Relaxed point defects in ZrTa2O7 (C2/c)

Each is one defect in a periodic cell, named by the atoms that it adds and removes. Nearby atoms may have rearranged, and its site needn't be the most stable one. Unless it was free, the lattice is the bulk crystal's, which may come from another functional.

One interstitial H atom (HO56Ta16Zr8, charge -1), loosely relaxed in r2SCAN:
81
Lattice="-8.8724 -2.4539 5.3772 -8.9122 -2.4539 -5.8904 -0.0199 -9.8155 -5.6338" pbc="T T T"
O -8.915 -11.756 -10.121
O -7.577 -9.573 -9.151
Zr -13.32 -13.431 -8.759
O -11.436 -12.527 -8.75
O -10.294 -10.014 -8.3
Ta -7.18 -8.596 -7.647
O -5.253 -9.399 -7.521
O -8.92 -7.86 -7.284
Ta -10.673 -8.567 -6.958
O -7.532 -10.042 -6.337
O -7.547 -5.109 -6.336
O -11.709 -11.901 -6.061
Zr -13.478 -10.902 -5.958
O -11.459 -7.093 -5.927
Zr -4.456 -8.58 -5.776
O -6.366 -7.629 -5.835
O -2.574 -9.545 -5.719
O -10.257 -9.677 -5.537
O -10.284 -4.673 -5.467
Ta -16.051 -13.48 -5.111
O -14.171 -12.64 -4.938
Ta -7.07 -10.981 -4.807
Ta -7.172 -6.112 -4.838
O -5.172 -10.21 -4.672
O -5.256 -5.311 -4.707
O -8.915 -6.812 -4.469
Ta -10.629 -11.186 -4.322
O -12.557 -10.196 -4.264
O -12.567 -5.296 -4.255
O -8.716 -11.592 -4.209
Ta -10.649 -6.059 -4.064
O -3.676 -7.76 -4.027
Ta -1.744 -8.574 -3.894
O -7.449 -9.448 -3.574
O -7.526 -4.653 -3.516
O -15.245 -9.529 -3.285
O -11.466 -12.578 -3.191
Zr -13.346 -8.581 -3.212
O -11.46 -7.607 -3.113
O -6.358 -7.018 -3.001
Zr -4.463 -6.114 -2.965
O -6.36 -2.152 -3.026
O -2.563 -5.202 -2.849
O -10.316 -10.097 -2.724
O -10.242 -5.059 -2.609
Ta -16.031 -6.076 -2.245
O -14.132 -6.935 -2.149
Ta -7.163 -8.541 -2.022
Ta -7.151 -3.655 -2.016
O -5.247 -9.342 -1.858
O -5.232 -4.475 -1.874
O -8.927 -7.855 -1.705
O -8.873 -2.899 -1.71
O -12.593 -9.408 -1.477
Ta -10.621 -8.71 -1.433
O -12.546 -4.478 -1.423
O -3.701 -6.901 -1.192
Ta -10.616 -3.554 -1.196
O -3.673 -2.037 -1.21
Ta -1.749 -1.246 -1.086
O -7.536 -10.034 -0.724
O -7.568 -5.079 -0.672
O -15.222 -5.173 -0.46
Zr -13.264 -6.172 -0.424
O -11.47 -7.191 -0.298
O -6.445 -7.58 -0.217
O -6.31 -2.713 -0.198
Zr -4.432 -3.664 -0.117
O -10.244 -9.634 0.126
O -10.307 -4.878 0.091
H -9.937 -2.816 0.338
Ta -7.183 -6.062 0.834
O -5.234 -5.323 0.925
O -8.874 -6.883 1.198
O -12.575 -5.35 1.364
Ta -10.635 -6.184 1.466
O -7.525 -4.623 2.134
Zr -13.339 -3.694 2.406
O -6.277 -2.129 2.655
O -10.261 -5.133 2.96
O -8.877 -2.952 3.988

One interstitial H atom (HO140Ta40Zr20, charge +1), loosely relaxed in r2SCAN:
201
Lattice="8.8525 -2.4539 -11.011 -8.9321 -2.4539 -11.5242 -0.0398 9.8155 -11.2676" pbc="T T T"
H -0.099 4.285 -32.347
O -0.098 4.398 -29.583
Ta -1.844 3.676 -29.218
O -2.646 5.188 -28.221
O 2.452 4.627 -28.122
O -1.46 2.683 -27.719
Ta 1.642 6.135 -27.111
O -0.098 0.503 -26.758
O -0.098 5.409 -26.761
Ta -1.84 1.226 -26.403
Ta -1.836 6.137 -26.408
O 1.272 2.691 -25.802
O -2.64 4.631 -25.399
O 2.455 5.189 -25.307
Zr 4.356 6.124 -25.236
O -1.454 2.224 -24.904
O -5.318 5.327 -24.417
Ta 1.651 3.682 -24.294
O 3.579 2.879 -24.163
O -0.082 -0.513 -23.942
O -0.087 4.409 -23.94
O -3.75 2.871 -23.728
Ta -1.816 -1.24 -23.593
Ta -1.826 3.678 -23.592
O 5.14 5.324 -23.475
Ta 7.052 6.136 -23.346
O 1.286 2.224 -22.984
O 1.287 7.137 -22.982
Zr -4.517 1.222 -22.668
Zr -4.524 6.127 -22.667
O -6.436 7.084 -22.728
O -2.622 0.256 -22.576
O -2.633 5.186 -22.581
O 2.472 -0.278 -22.49
O 2.468 4.633 -22.488
Zr 4.361 3.68 -22.406
O -1.385 -2.264 -22.095
O -1.45 2.681 -22.089
O 7.464 5.18 -21.812
O -5.306 4.496 -21.591
Ta 1.663 1.228 -21.479
Ta 1.664 6.14 -21.478
O 3.591 2.035 -21.344
O 3.591 6.949 -21.338
O -0.074 -4.553 -21.128
O -0.075 0.501 -21.128
O -0.076 5.416 -21.126
O -3.741 2.033 -20.911
O -3.742 6.951 -20.914
Ta -1.921 -3.621 -20.764
Ta -1.812 1.228 -20.774
Ta -1.815 6.142 -20.774
O 5.155 4.495 -20.66
Ta 7.072 3.684 -20.521
O -7.624 5.191 -20.452
O 1.236 -2.256 -20.162
O 1.298 2.681 -20.165
O 1.296 7.596 -20.166
O -6.426 2.755 -19.919
O -6.399 7.651 -19.919
Zr -4.542 -1.175 -19.817
O -2.622 -0.279 -19.765
Zr -4.511 3.676 -19.847
O -2.619 4.633 -19.764
O 2.472 0.26 -19.678
O 2.481 5.186 -19.671
Zr 4.367 1.224 -19.588
Zr 4.373 6.125 -19.585
O 6.267 2.18 -19.513
O 6.286 7.08 -19.527
O -1.443 -2.686 -19.271
O -1.434 2.223 -19.27
O -1.436 7.138 -19.271
O 7.459 4.683 -19.02
Ta -7.202 6.136 -18.912
O -5.293 0.44 -18.775
O -5.293 5.323 -18.785
Ta 1.665 -1.238 -18.662
Ta 1.675 3.676 -18.661
O 3.591 -2.042 -18.538
O 3.601 2.869 -18.524
O 3.611 7.78 -18.53
O -0.07 -0.511 -18.311
O -0.063 4.405 -18.311
O -3.728 -2.033 -18.099
O -3.73 2.876 -18.089
O -3.723 7.779 -18.087
Ta -1.802 3.679 -17.958
Ta -1.82 -1.212 -17.943
O 5.16 0.415 -17.84
O 5.169 5.325 -17.835
Ta 7.078 1.225 -17.703
O -7.59 4.674 -17.617
O 1.303 -2.687 -17.349
O 1.307 2.226 -17.345
O 1.313 7.135 -17.35
O -6.411 2.182 -17.106
Zr -4.515 1.251 -17.008
Zr -4.502 6.126 -17.031
O 2.48 -0.282 -16.864
O -2.615 0.288 -16.944
O 2.492 4.63 -16.856
O -2.605 5.189 -16.948
Zr 4.378 -1.228 -16.778
Zr 4.386 3.678 -16.769
O 6.281 2.731 -16.688
O -1.429 -2.218 -16.453
O -1.426 2.686 -16.452
O -1.417 7.6 -16.452
O 7.465 0.231 -16.202
Ta -7.219 3.692 -16.102
O -5.283 -0.409 -15.964
O -5.287 4.495 -15.972
Ta 1.688 1.227 -15.844
Ta 1.691 6.136 -15.848
O 3.606 -2.87 -15.711
O 3.613 2.032 -15.704
O 3.611 6.948 -15.709
O -0.055 0.507 -15.49
O -0.05 5.412 -15.496
O -3.72 -2.868 -15.278
O -3.718 2.049 -15.268
O -3.718 6.941 -15.282
Ta -1.791 1.238 -15.132
Ta -1.785 6.143 -15.145
O 5.17 -0.419 -15.027
O 5.174 4.49 -15.017
Ta 7.097 -1.226 -14.892
O -7.576 0.238 -14.79
O 1.305 -2.222 -14.536
O 1.316 2.685 -14.531
O 1.311 7.595 -14.534
O -6.397 -2.171 -14.291
O -6.389 2.743 -14.299
Zr -4.497 -1.226 -14.215
Zr -4.488 3.709 -14.225
O -2.604 -0.272 -14.131
O -2.59 4.634 -14.135
O 2.499 0.276 -14.037
Zr 4.399 1.22 -13.952
O 2.502 5.188 -14.039
Zr 4.396 6.136 -13.957
O 6.289 -2.735 -13.882
O 6.299 2.169 -13.864
O -1.419 -2.682 -13.637
O -1.411 2.232 -13.631
O -1.415 7.128 -13.632
O 7.478 -0.233 -13.386
Ta -7.184 1.241 -13.3
O -5.276 0.42 -13.144
Ta 1.675 -1.224 -13.034
Ta 1.704 3.677 -13.03
Ta 1.692 8.587 -13.034
O 3.613 -2.039 -12.903
O 3.623 2.867 -12.893
O -0.058 -0.497 -12.679
O -0.033 4.415 -12.675
O -0.053 9.307 -12.676
O -3.72 -2.036 -12.458
O -3.709 2.893 -12.465
Ta -1.798 -1.229 -12.324
Ta -1.769 3.697 -12.327
O 5.191 0.408 -12.192
O -7.56 -0.231 -11.971
O 1.327 2.23 -11.711
O 1.326 7.137 -11.711
Zr -4.461 1.278 -11.426
O -2.599 0.283 -11.315
O -2.579 5.207 -11.322
Zr 4.381 -1.249 -11.174
O 2.506 -0.276 -11.225
O 2.517 4.635 -11.216
O 6.286 -2.168 -11.068
O -1.41 -2.222 -10.822
O -1.413 2.693 -10.824
Ta -7.084 -1.165 -10.477
O -5.275 -0.416 -10.343
Ta 1.707 1.233 -10.211
Ta 1.712 6.139 -10.21
O 3.636 2.034 -10.075
O -0.035 0.511 -9.861
O -0.034 5.424 -9.86
O -3.706 2.034 -9.646
Ta -1.776 1.235 -9.509
O 5.204 -0.417 -9.376
O 1.343 2.691 -8.893
Zr -4.453 -1.244 -8.546
O -2.576 -0.275 -8.496
O 2.529 0.282 -8.404
O -1.394 2.228 -8.007
Ta 1.727 -1.23 -7.396
Ta 1.699 3.695 -7.39
O -0.012 -0.494 -7.042
O -0.036 4.414 -7.044
Ta -1.746 -1.218 -6.689
O 1.347 2.233 -6.08
O -2.572 0.28 -5.687
O 2.535 -0.272 -5.587
Zr 4.427 -1.227 -5.505
Ta 1.726 1.233 -4.58
O -0.015 0.506 -4.231
